Relaxed surfaces of Ti3Rh4Te4 (I-42m)

Miller indices refer to the conventional cell with roughly a = 6.1 Å, c = 12.0 Å. A slab's termination, or an adsorbate's site, needn't be the most stable one. Unless it was free, the lattice is the bulk crystal's, which may come from another functional.

A (101) slab (16 Rh, 16 Te and 12 Ti atoms), relaxed in RPBE:
44
Lattice="6.2333 0 0 0 13.6752 0 0 0 25.7962" pbc="T T F"
Te 3.185 0.15 7.486
Rh 1.518 4.603 8.345
Rh 4.587 11.519 8.306
Te 2.997 9.377 8.44
Te 6.061 2.593 8.504
Ti 3.046 2.641 8.881
Ti 6.163 9.585 8.896
Rh 1.548 0.756 9.614
Rh 4.802 7.601 9.562
Te 3.231 5.46 10.133
Ti 3.129 12.274 10.064
Ti 0.093 5.333 10.171
Te 0.039 12.28 10.166
Rh 1.679 10.152 10.64
Rh 4.801 3.318 10.734
Ti 3.16 8.157 11.443
Ti 6.19 1.325 11.502
Te 3.082 1.441 11.634
Te 0.07 8.235 11.586
Rh 4.545 13.023 12.11
Rh 1.505 6.17 12.167
Te 0.027 4.005 12.943
Te 3.143 10.825 12.853
Rh 4.622 8.661 13.63
Rh 1.429 1.807 13.687
Te 3.186 6.595 14.21
Te 6.199 13.39 14.162
Ti 3.074 13.506 14.294
Ti 0.044 6.673 14.353
Rh 1.685 11.513 15.062
Rh 4.796 4.678 15.156
Te 3.156 2.551 15.63
Ti 3.209 9.498 15.625
Ti 0.012 2.556 15.732
Te 0.114 9.37 15.663
Rh 4.664 0.399 16.182
Rh 1.685 7.23 16.235
Ti 3.046 5.246 16.9
Ti 6.163 12.19 16.915
Te 2.944 12.237 17.292
Te 6.114 5.454 17.357
Rh 1.471 3.311 17.491
Rh 4.635 10.227 17.452
Te 0.068 1.005 18.31

A (101) slab with H added as an adsorbate (1 H, 16 Rh, 16 Te and 12 Ti atoms), relaxed in RPBE with the first 29 atoms held:
45
Lattice="6.2333 0 0 0 13.6752 0 0 0 25.7962" pbc="T T F"
Te 3.185 0.15 6.236
Rh 1.518 4.603 7.095
Rh 4.587 11.519 7.056
Te 2.997 9.377 7.19
Te 6.061 2.593 7.254
Ti 3.046 2.641 7.631
Ti 6.163 9.585 7.646
Rh 4.802 7.601 8.312
Rh 1.548 0.756 8.364
Ti 3.129 12.274 8.814
Ti 0.093 5.333 8.921
Te 3.231 5.46 8.883
Te 0.039 12.28 8.916
Rh 1.679 10.152 9.39
Rh 4.801 3.318 9.484
Ti 3.16 8.157 10.193
Ti 6.19 1.325 10.252
Te 0.07 8.235 10.336
Te 3.082 1.441 10.384
Rh 1.505 6.17 10.917
Rh 4.545 13.023 10.86
Te 3.143 10.825 11.603
Te 0.027 4.005 11.693
Rh 1.429 1.807 12.437
Rh 4.622 8.661 12.38
Te 6.199 13.39 12.912
Te 3.186 6.595 12.96
Ti 3.074 13.506 13.044
Ti 0.044 6.673 13.103
Rh 1.675 11.506 13.818
Rh 4.807 4.694 13.906
Te 3.164 2.571 14.374
Te 0.106 9.36 14.405
Ti 3.212 9.485 14.408
Ti 0.02 2.573 14.484
Rh 4.667 0.413 14.932
Rh 1.775 7.264 15.052
Ti 3.078 5.288 15.676
Ti 6.139 12.176 15.657
H 2.964 8.28 15.953
Te 2.958 12.263 16.021
Te 6.153 5.482 16.082
Rh 1.482 3.33 16.241
Rh 4.657 10.249 16.221
Te 0.095 1.021 17.049

A (102) slab (16 Rh, 16 Te and 12 Ti atoms), relaxed in RPBE:
44
Lattice="6.2333 0 0 0 17.4234 0 0 0 21.5095" pbc="T T F"
Te 6.132 14.959 7.064
Te 6.023 6.526 7.291
Te 6.034 10.659 7.313
Te 0.194 1.983 7.493
Ti 3.043 14.978 7.601
Rh 1.591 16.961 7.644
Rh 1.481 4.481 7.675
Rh 1.557 12.798 7.664
Ti 2.966 6.502 7.784
Ti 2.936 10.611 7.753
Rh 1.542 8.604 7.961
Rh 4.798 15.021 9.395
Te 3.259 3.999 9.547
Ti 6.196 12.811 9.542
Ti 0.146 4.196 9.637
Ti 0.136 17.22 9.572
Rh 4.614 6.224 9.713
Rh 4.522 10.809 9.686
Te 3.276 17.243 9.668
Rh 4.928 1.947 9.791
Te 3.112 12.975 9.773
Te 3.229 8.5 9.902
Te 0.113 14.989 11.608
Rh 1.811 4.118 11.719
Te 6.228 10.514 11.737
Te 0.159 6.246 11.842
Rh 1.406 12.68 11.823
Rh 1.497 17.264 11.796
Ti 3.262 1.869 11.872
Ti 3.253 6.268 11.938
Te 0.143 2.066 11.963
Ti 3.08 10.678 11.968
Rh 1.682 8.468 12.115
Rh 4.659 14.884 13.548
Ti 6.082 16.987 13.725
Rh 4.597 1.584 13.835
Rh 4.674 10.69 13.846
Ti 6.053 12.878 13.756
Rh 4.707 6.528 13.866
Ti 6.159 8.51 13.909
Te 3.311 4.082 14.016
Te 2.917 12.83 14.197
Te 2.906 16.963 14.219
Te 3.016 8.53 14.446

A (102) slab with H added as an adsorbate (1 H, 16 Rh, 16 Te and 12 Ti atoms), relaxed in RPBE with the first 22 atoms held:
45
Lattice="6.2333 0 0 0 17.4234 0 0 0 21.5095" pbc="T T F"
Te 6.132 14.959 5.814
Te 6.023 6.526 6.041
Te 6.034 10.659 6.063
Te 0.194 1.983 6.243
Rh 1.481 4.481 6.425
Rh 1.557 12.798 6.414
Ti 3.043 14.978 6.351
Rh 1.591 16.961 6.394
Ti 2.966 6.502 6.534
Ti 2.936 10.611 6.503
Rh 1.542 8.604 6.711
Rh 4.798 15.021 8.145
Te 3.259 3.999 8.297
Ti 6.196 12.811 8.292
Ti 0.136 17.22 8.322
Ti 0.146 4.196 8.387
Rh 4.522 10.809 8.436
Te 3.276 17.243 8.418
Rh 4.928 1.947 8.541
Rh 4.614 6.224 8.463
Te 3.112 12.975 8.523
Te 3.229 8.5 8.652
Te 0.117 14.974 10.359
Rh 1.81 4.114 10.477
Te 0.001 10.511 10.456
Rh 1.491 17.258 10.543
Ti 3.253 1.862 10.616
Te 0.159 6.253 10.604
Rh 1.415 12.675 10.573
Te 0.137 2.06 10.719
Ti 3.253 6.281 10.7
Ti 3.088 10.687 10.722
Rh 1.695 8.48 10.866
Rh 4.677 14.858 12.303
Ti 6.085 12.843 12.535
Ti 6.08 16.964 12.473
Rh 4.575 1.567 12.584
Rh 4.676 6.476 12.613
Rh 4.746 10.709 12.627
Ti 6.203 8.55 12.696
Te 3.336 4.061 12.758
Te 2.934 12.8 12.928
Te 2.909 16.93 12.958
Te 3.051 8.528 13.156
H 5.998 10.135 13.799
